Relaxed structures from a DFT study of In on Si's site at the 90° Shockley partial in Si (Fd-3m)

They can include metastable forms and reference structures, such as a clean host or a free molecule. Learned potentials proposed many of the starting structures, and made any amorphous part.

The defect in the dipole's cell (InSi575, charge -1), relaxed in r2SCAN:
576
Lattice="18.8602 -18.9094 0.0129 21.0645 18.9094 -0.0214 0 0 15.3992" pbc="T T T"
Si 19.641 -16.152 0.018
Si 21.828 -15.352 0.019
Si 15.071 -13.002 0.015
Si 21.735 -12.997 0.014
Si 17.291 -12.204 0.017
Si 23.918 -12.171 0.012
Si 10.55 -9.87 0.019
Si 17.263 -9.839 0.013
Si 23.89 -9.833 0.008
Si 19.488 -9.053 0.012
Si 19.52 -6.693 0.012
Si 26.107 -6.728 -0.001
Si 28.309 -5.97 0.021
Si 8.259 -5.884 0.011
Si 15.07 -5.897 0.006
Si 21.748 -5.903 0.009
Si 28.354 -3.644 0.027
Si 15.169 -3.531 0.005
Si 21.856 -3.543 0.01
Si 3.68 -2.757 0.02
Si 17.442 -2.757 0.006
Si 24.092 -2.755 0.001
Si 17.739 -0.408 0.014
Si 1.089 0.396 0.029
Si 19.977 0.397 -0.003
Si 20.261 2.747 0.008
Si 34.009 2.694 0.017
Si 7.342 2.79 0.001
Si 13.746 2.894 0.017
Si 29.338 3.425 0.028
Si 22.512 3.541 0.009
Si 36.218 3.541 0.003
Si 15.955 3.605 0.008
Si 29.363 5.824 0.022
Si 16.016 5.94 0.009
Si 22.619 5.901 0.006
Si 31.612 6.638 0.003
Si 18.227 6.712 0.004
Si 24.864 6.676 0.009
Si 24.893 9.044 0.005
Si 11.644 9.066 -0.01
Si 18.247 9.059 0.005
Si 13.849 9.832 0.024
Si 27.127 9.83 0.015
Si 20.455 9.851 -0.001
Si 20.419 12.207 -0.003
Si 27.102 12.205 0.002
Si 16.013 12.957 -0.013
Si 22.629 12.996 -0.005
Si 22.536 15.355 -0.007
Si 18.098 16.143 -0.015
Si 30.553 -2.973 0.102
Si 3.353 -0.397 0.081
Si 7.633 0.427 0.072
Si 13.821 12.166 0.055
Si 13.349 0.613 0.264
In 31.078 -0.539 0.64
Si 11.136 0.617 1.255
Si 11.72 -3.425 1.806
Si 33.439 -0.572 1.761
Si 10.58 2.868 1.76
Si 16.323 -16.147 1.941
Si 18.524 -15.347 1.943
Si 18.424 -12.99 1.939
Si 25.026 -12.961 1.923
Si 13.894 -12.26 1.939
Si 20.63 -12.199 1.937
Si 13.892 -9.867 1.931
Si 20.598 -9.843 1.934
Si 27.188 -9.82 1.907
Si 16.132 -9.064 1.94
Si 29.406 -9.093 1.927
Si 9.431 -9.042 1.944
Si 22.805 -9.044 1.935
Si 29.404 -6.774 1.932
Si 16.166 -6.688 1.942
Si 22.834 -6.693 1.934
Si 9.435 -6.638 1.931
Si 18.413 -5.909 1.938
Si 25.048 -5.91 1.925
Si 11.687 -5.824 1.87
Si 25.145 -3.555 1.93
Si 4.834 -3.533 1.949
Si 18.519 -3.545 1.941
Si 33.754 -2.875 1.939
Si 20.769 -2.753 1.931
Si 14.057 -2.702 1.909
Si 21.046 -0.401 1.915
Si 27.593 -0.413 1.911
Si 23.319 0.385 1.868
Si 37.712 0.401 1.911
Si 23.624 2.736 1.921
Si 4.078 2.76 1.934
Si 16.968 2.755 1.937
Si 32.724 3.369 1.938
Si 19.194 3.546 1.934
Si 25.92 3.484 1.917
Si 6.229 3.607 1.905
Si 12.714 3.731 1.921
Si 32.719 5.788 1.927
Si 19.298 5.902 1.929
Si 25.991 5.863 1.923
Si 12.736 6.038 1.93
Si 14.951 6.74 1.934
Si 21.522 6.698 1.928
Si 8.343 6.767 1.863
Si 28.266 9.029 1.938
Si 14.954 9.067 1.943
Si 21.555 9.058 1.927
Si 23.78 9.847 1.926
Si 17.152 9.853 1.927
Si 17.112 12.196 1.923
Si 23.754 12.212 1.923
Si 19.305 12.994 1.921
Si 25.978 13.01 1.927
Si 19.206 15.345 1.912
Si 21.394 16.144 1.915
Si 21.084 18.504 1.923
Si 31.597 -6 2.027
Si 27.362 -2.781 1.951
Si 7.058 -2.706 1.957
Si 14.529 -0.374 2.009
Si 4.484 0.414 2
Si 16.746 0.4 1.961
Si 28.253 6.631 1.962
Si 31.573 -3.675 2.062
Si 6.796 -0.339 2.107
Si 30.352 2.685 2.054
Si 29.704 0.443 2.481
Si 11.236 -0.342 3.462
Si 34.339 0.351 3.725
Si 9.471 3.683 3.695
Si 26.091 -9.068 3.838
Si 12.776 -9.032 3.848
Si 26.095 -6.74 3.849
Si 12.793 -6.632 3.825
Si 10.66 -2.649 3.754
Si 24.267 -0.407 3.844
Si 36.616 -0.409 3.816
Si 1.107 0.404 3.845
Si 26.479 0.363 3.794
Si 33.998 2.707 3.835
Si 13.687 2.782 3.827
Si 22.523 3.539 3.845
Si 36.217 3.536 3.838
Si 22.629 5.903 3.847
Si 9.452 6.007 3.764
Si 24.876 6.683 3.843
Si 18.236 9.04 3.849
Si 24.909 9.06 3.845
Si 20.411 12.197 3.846
Si 27.145 12.254 3.846
Si 22.619 12.987 3.846
Si 22.519 15.343 3.84
Si 18.108 16.144 3.842
Si 19.649 -16.146 3.869
Si 21.835 -15.343 3.87
Si 15.069 -13.009 3.86
Si 21.736 -12.992 3.862
Si 17.29 -12.213 3.862
Si 23.928 -12.194 3.857
Si 10.548 -9.87 3.865
Si 23.892 -9.851 3.855
Si 17.263 -9.849 3.86
Si 19.487 -9.062 3.859
Si 19.519 -6.702 3.858
Si 28.309 -6.033 3.851
Si 15.054 -5.871 3.864
Si 21.742 -5.907 3.857
Si 8.322 -5.804 3.864
Si 28.33 -3.724 3.861
Si 21.845 -3.553 3.854
Si 34.818 -3.622 3.876
Si 15.127 -3.494 3.87
Si 8.311 -3.389 3.854
Si 3.655 -2.765 3.864
Si 24.069 -2.763 3.85
Si 17.42 -2.744 3.866
Si 3.339 -0.404 3.869
Si 17.72 -0.395 3.921
Si 13.432 0.425 3.901
Si 19.99 0.395 3.872
Si 20.272 2.747 3.855
Si 26.986 2.694 3.882
Si 7.298 2.892 3.856
Si 15.903 3.553 3.857
Si 15.994 5.905 3.858
Si 29.347 5.851 3.935
Si 31.608 6.637 3.858
Si 18.209 6.69 3.852
Si 11.644 6.773 3.852
Si 11.64 9.091 3.858
Si 13.86 9.811 3.879
Si 20.445 9.84 3.851
Si 27.149 9.863 3.855
Si 13.843 12.131 3.907
Si 16.022 12.949 3.867
Si 30.458 -2.843 4.003
Si 29.311 3.463 3.991
Si 7.709 0.602 4.122
Si 29.868 -0.606 4.587
Si 9.911 0.608 5.123
Si 27.656 -0.617 5.551
Si 10.448 2.851 5.628
Si 11.71 -3.435 5.739
Si 33.424 -0.429 5.717
Si 37.736 0.399 5.725
Si 8.359 6.75 5.713
Si 16.308 -16.155 5.79
Si 18.514 -15.356 5.794
Si 18.416 -12.998 5.79
Si 25.026 -12.944 5.795
Si 13.941 -12.207 5.785
Si 20.624 -12.208 5.789
Si 20.588 -9.853 5.786
Si 13.915 -9.832 5.772
Si 27.196 -9.827 5.758
Si 22.795 -9.062 5.78
Si 29.402 -9.062 5.792
Si 9.428 -9.046 5.791
Si 16.149 -9.049 5.782
Si 16.179 -6.682 5.779
Si 22.814 -6.716 5.782
Si 29.398 -6.74 5.797
Si 9.433 -6.645 5.787
Si 31.603 -5.995 5.833
Si 18.423 -5.907 5.782
Si 25.024 -5.947 5.775
Si 11.681 -5.832 5.764
Si 25.08 -3.613 5.78
Si 4.819 -3.549 5.779
Si 18.528 -3.549 5.781
Si 27.287 -2.903 5.769
Si 20.776 -2.753 5.781
Si 33.705 -2.795 5.777
Si 7.029 -2.709 5.771
Si 14.017 -2.696 5.818
Si 21.043 -0.402 5.797
Si 4.325 0.408 5.82
Si 16.587 0.405 5.846
Si 23.272 0.405 5.781
Si 16.955 2.746 5.784
Si 4.084 2.773 5.782
Si 23.592 2.753 5.784
Si 19.189 3.538 5.777
Si 25.867 3.528 5.779
Si 32.863 3.509 5.788
Si 6.239 3.631 5.8
Si 12.661 3.583 5.754
Si 12.706 5.927 5.762
Si 19.295 5.898 5.776
Si 25.968 5.896 5.782
Si 32.784 5.882 5.778
Si 14.919 6.691 5.785
Si 21.523 6.688 5.773
Si 28.218 6.687 5.82
Si 14.94 9.029 5.798
Si 21.554 9.049 5.772
Si 28.251 9.065 5.794
Si 17.147 9.813 5.779
Si 23.78 9.835 5.772
Si 17.123 12.153 5.775
Si 23.75 12.2 5.767
Si 19.307 12.986 5.773
Si 25.97 12.997 5.769
Si 19.219 15.343 5.766
Si 21.407 16.146 5.769
Si 21.129 18.512 5.756
Si 31.573 -3.669 5.872
Si 6.532 -0.374 5.882
Si 14.265 -0.335 5.947
Si 30.636 2.687 5.883
Si 31.237 0.378 6.183
Si 9.818 -0.373 7.308
Si 26.731 0.333 7.542
Si 10.41 -2.681 7.596
Si 24.422 -0.408 7.645
Si 34.517 0.364 7.611
Si 9.468 3.676 7.587
Si 9.444 5.999 7.64
Si 19.65 -16.149 7.719
Si 21.836 -15.347 7.719
Si 15.072 -12.999 7.715
Si 21.742 -12.99 7.713
Si 17.293 -12.204 7.717
Si 23.926 -12.16 7.712
Si 10.547 -9.865 7.718
Si 17.262 -9.839 7.713
Si 23.901 -9.819 7.708
Si 12.784 -9.054 7.698
Si 19.487 -9.054 7.711
Si 26.108 -9.037 7.684
Si 12.813 -6.668 7.676
Si 19.517 -6.693 7.712
Si 26.129 -6.697 7.699
Si 8.259 -5.881 7.711
Si 15.068 -5.897 7.706
Si 21.744 -5.904 7.708
Si 28.342 -5.93 7.719
Si 28.386 -3.584 7.726
Si 34.807 -3.631 7.682
Si 8.187 -3.509 7.699
Si 15.166 -3.531 7.705
Si 21.846 -3.544 7.71
Si 3.684 -2.757 7.721
Si 17.438 -2.758 7.706
Si 24.078 -2.754 7.701
Si 17.731 -0.408 7.717
Si 36.733 -0.41 7.665
Si 1.109 0.4 7.735
Si 19.965 0.398 7.702
Si 20.255 2.748 7.709
Si 27.015 2.693 7.665
Si 34.017 2.702 7.716
Si 7.344 2.791 7.7
Si 13.746 2.892 7.716
Si 29.328 3.435 7.737
Si 22.504 3.544 7.708
Si 36.228 3.545 7.706
Si 15.956 3.599 7.707
Si 29.356 5.835 7.72
Si 16.02 5.933 7.707
Si 22.614 5.904 7.706
Si 31.607 6.643 7.701
Si 11.649 6.74 7.681
Si 18.228 6.708 7.704
Si 24.858 6.68 7.708
Si 24.89 9.048 7.704
Si 11.645 9.063 7.687
Si 18.25 9.054 7.706
Si 13.851 9.826 7.719
Si 20.457 9.848 7.699
Si 27.121 9.844 7.717
Si 13.826 12.16 7.747
Si 20.423 12.204 7.697
Si 27.099 12.214 7.703
Si 16.021 12.943 7.687
Si 22.632 12.994 7.696
Si 22.54 15.353 7.694
Si 18.106 16.133 7.687
Si 30.603 -2.851 7.841
Si 3.366 -0.396 7.783
Si 7.635 0.428 7.77
Si 13.35 0.611 7.964
Si 31.145 -0.606 8.357
Si 11.137 0.616 8.955
Si 33.346 -0.604 9.377
Si 11.72 -3.424 9.507
Si 10.58 2.867 9.459
Si 16.331 -16.147 9.641
Si 18.53 -15.345 9.643
Si 18.426 -12.989 9.638
Si 25.027 -12.959 9.622
Si 13.896 -12.258 9.638
Si 20.632 -12.198 9.636
Si 13.892 -9.865 9.63
Si 20.599 -9.842 9.633
Si 27.189 -9.82 9.605
Si 16.131 -9.064 9.639
Si 29.407 -9.096 9.623
Si 9.43 -9.039 9.644
Si 22.806 -9.042 9.634
Si 29.401 -6.777 9.629
Si 16.165 -6.688 9.642
Si 22.834 -6.692 9.632
Si 9.435 -6.636 9.631
Si 18.411 -5.909 9.638
Si 25.048 -5.91 9.624
Si 11.687 -5.823 9.57
Si 25.136 -3.558 9.625
Si 18.515 -3.545 9.642
Si 33.75 -2.897 9.629
Si 20.764 -2.753 9.632
Si 14.057 -2.702 9.61
Si 21.037 -0.4 9.619
Si 27.585 -0.428 9.569
Si 23.305 0.39 9.573
Si 37.73 0.403 9.607
Si 23.616 2.74 9.62
Si 4.082 2.761 9.634
Si 16.967 2.754 9.639
Si 32.731 3.379 9.631
Si 19.192 3.546 9.637
Si 25.91 3.491 9.615
Si 6.232 3.608 9.605
Si 12.714 3.729 9.621
Si 32.719 5.796 9.622
Si 19.297 5.901 9.632
Si 25.986 5.87 9.621
Si 12.737 6.035 9.629
Si 14.954 6.732 9.63
Si 21.521 6.698 9.631
Si 8.345 6.768 9.561
Si 28.262 9.04 9.634
Si 14.958 9.058 9.636
Si 21.554 9.058 9.629
Si 17.154 9.849 9.628
Si 23.779 9.847 9.628
Si 17.116 12.193 9.627
Si 23.755 12.212 9.625
Si 19.31 12.988 9.621
Si 25.978 13.013 9.63
Si 19.211 15.339 9.614
Si 21.398 16.142 9.615
Si 21.098 18.503 9.621
Si 31.596 -6.015 9.711
Si 4.836 -3.532 9.651
Si 27.352 -2.787 9.651
Si 7.06 -2.706 9.657
Si 14.528 -0.374 9.712
Si 4.494 0.416 9.702
Si 16.744 0.4 9.666
Si 30.374 2.646 9.719
Si 28.244 6.645 9.653
Si 31.576 -3.69 9.773
Si 6.803 -0.339 9.807
Si 29.779 0.336 9.979
Si 11.234 -0.342 11.163
Si 34.294 0.335 11.379
Si 9.471 3.682 11.395
Si 26.09 -9.07 11.537
Si 12.776 -9.031 11.547
Si 26.093 -6.743 11.548
Si 12.792 -6.632 11.525
Si 28.307 -6.041 11.549
Si 24.073 -2.76 11.548
Si 10.66 -2.649 11.455
Si 24.296 -0.404 11.528
Si 36.595 -0.414 11.475
Si 1.116 0.405 11.543
Si 26.517 0.365 11.483
Si 33.993 2.7 11.527
Si 13.686 2.782 11.528
Si 22.523 3.54 11.548
Si 36.214 3.531 11.533
Si 22.629 5.904 11.55
Si 9.452 6.006 11.463
Si 24.876 6.684 11.546
Si 11.644 6.771 11.55
Si 24.91 9.06 11.547
Si 20.411 12.196 11.549
Si 27.146 12.254 11.548
Si 22.619 12.986 11.547
Si 22.52 15.342 11.541
Si 18.106 16.144 11.537
Si 19.652 -16.146 11.568
Si 21.837 -15.343 11.569
Si 15.067 -13.012 11.558
Si 21.736 -12.993 11.562
Si 17.289 -12.214 11.56
Si 23.928 -12.195 11.557
Si 10.548 -9.871 11.563
Si 23.891 -9.852 11.555
Si 17.263 -9.849 11.559
Si 19.487 -9.061 11.557
Si 19.52 -6.701 11.556
Si 15.054 -5.871 11.565
Si 21.744 -5.906 11.555
Si 8.323 -5.804 11.566
Si 28.329 -3.732 11.556
Si 34.809 -3.605 11.589
Si 15.127 -3.494 11.571
Si 21.847 -3.55 11.552
Si 8.312 -3.389 11.555
Si 3.656 -2.765 11.565
Si 17.42 -2.744 11.569
Si 3.345 -0.404 11.568
Si 17.722 -0.395 11.626
Si 13.43 0.425 11.603
Si 19.992 0.395 11.579
Si 20.272 2.747 11.558
Si 26.984 2.7 11.573
Si 7.298 2.892 11.557
Si 15.902 3.554 11.559
Si 29.348 5.843 11.602
Si 15.993 5.906 11.559
Si 31.609 6.635 11.556
Si 18.208 6.69 11.554
Si 18.236 9.041 11.552
Si 11.64 9.089 11.555
Si 13.862 9.801 11.566
Si 20.444 9.84 11.553
Si 27.149 9.862 11.556
Si 13.847 12.118 11.591
Si 16.018 12.96 11.561
Si 30.467 -2.876 11.704
Si 29.313 3.457 11.651
Si 7.709 0.602 11.825
Si 29.906 -0.617 12.163
Si 9.911 0.608 12.826
Si 27.715 -0.623 13.221
Si 10.448 2.852 13.328
Si 11.71 -3.436 13.44
Si 33.418 -0.406 13.397
Si 37.718 0.398 13.397
Si 8.357 6.745 13.412
Si 21.117 18.512 13.438
Si 16.302 -16.156 13.485
Si 18.509 -15.358 13.49
Si 18.414 -13 13.489
Si 25.023 -12.947 13.495
Si 13.945 -12.202 13.483
Si 20.622 -12.21 13.488
Si 20.587 -9.854 13.485
Si 13.918 -9.828 13.471
Si 27.193 -9.833 13.458
Si 22.794 -9.062 13.479
Si 29.398 -9.069 13.489
Si 9.43 -9.05 13.491
Si 16.152 -9.046 13.482
Si 16.182 -6.68 13.479
Si 22.815 -6.716 13.48
Si 29.393 -6.749 13.498
Si 9.434 -6.648 13.487
Si 31.608 -6.029 13.516
Si 18.426 -5.905 13.482
Si 25.025 -5.947 13.474
Si 11.681 -5.833 13.464
Si 4.819 -3.551 13.481
Si 25.089 -3.61 13.474
Si 18.534 -3.547 13.481
Si 27.3 -2.906 13.467
Si 20.784 -2.752 13.481
Si 33.679 -2.78 13.484
Si 7.028 -2.709 13.471
Si 14.017 -2.696 13.519
Si 21.067 -0.402 13.494
Si 4.323 0.407 13.522
Si 16.587 0.406 13.548
Si 23.308 0.4 13.479
Si 16.955 2.749 13.486
Si 30.631 2.727 13.53
Si 4.081 2.771 13.482
Si 23.602 2.751 13.482
Si 19.19 3.539 13.479
Si 25.876 3.525 13.481
Si 32.865 3.516 13.482
Si 6.238 3.628 13.5
Si 12.66 3.585 13.455
Si 12.704 5.93 13.462
Si 19.296 5.899 13.478
Si 25.974 5.892 13.48
Si 32.792 5.886 13.477
Si 14.917 6.697 13.485
Si 21.524 6.689 13.476
Si 28.229 6.666 13.511
Si 14.936 9.036 13.498
Si 21.554 9.049 13.475
Si 28.257 9.051 13.488
Si 17.143 9.821 13.477
Si 23.78 9.834 13.474
Si 17.116 12.163 13.475
Si 23.749 12.199 13.469
Si 19.303 12.991 13.471
Si 25.971 12.995 13.471
Si 19.214 15.348 13.466
Si 21.403 16.147 13.465
Si 31.573 -3.72 13.565
Si 6.531 -0.374 13.583
Si 14.265 -0.335 13.648
Si 31.24 0.454 13.694
Si 9.817 -0.374 15.01
Si 26.791 0.327 15.242
Si 10.409 -2.682 15.297
Si 24.464 -0.413 15.345
Si 36.732 -0.4 15.346
Si 34.52 0.36 15.318
Si 9.466 3.676 15.287
Si 9.443 5.999 15.341
Si 12.785 -9.054 15.398
Si 26.093 -9.059 15.384
Si 12.814 -6.669 15.376
Si 34.796 -3.615 15.385
Si 8.186 -3.511 15.399
Si 27.029 2.689 15.364
Si 11.647 6.743 15.382
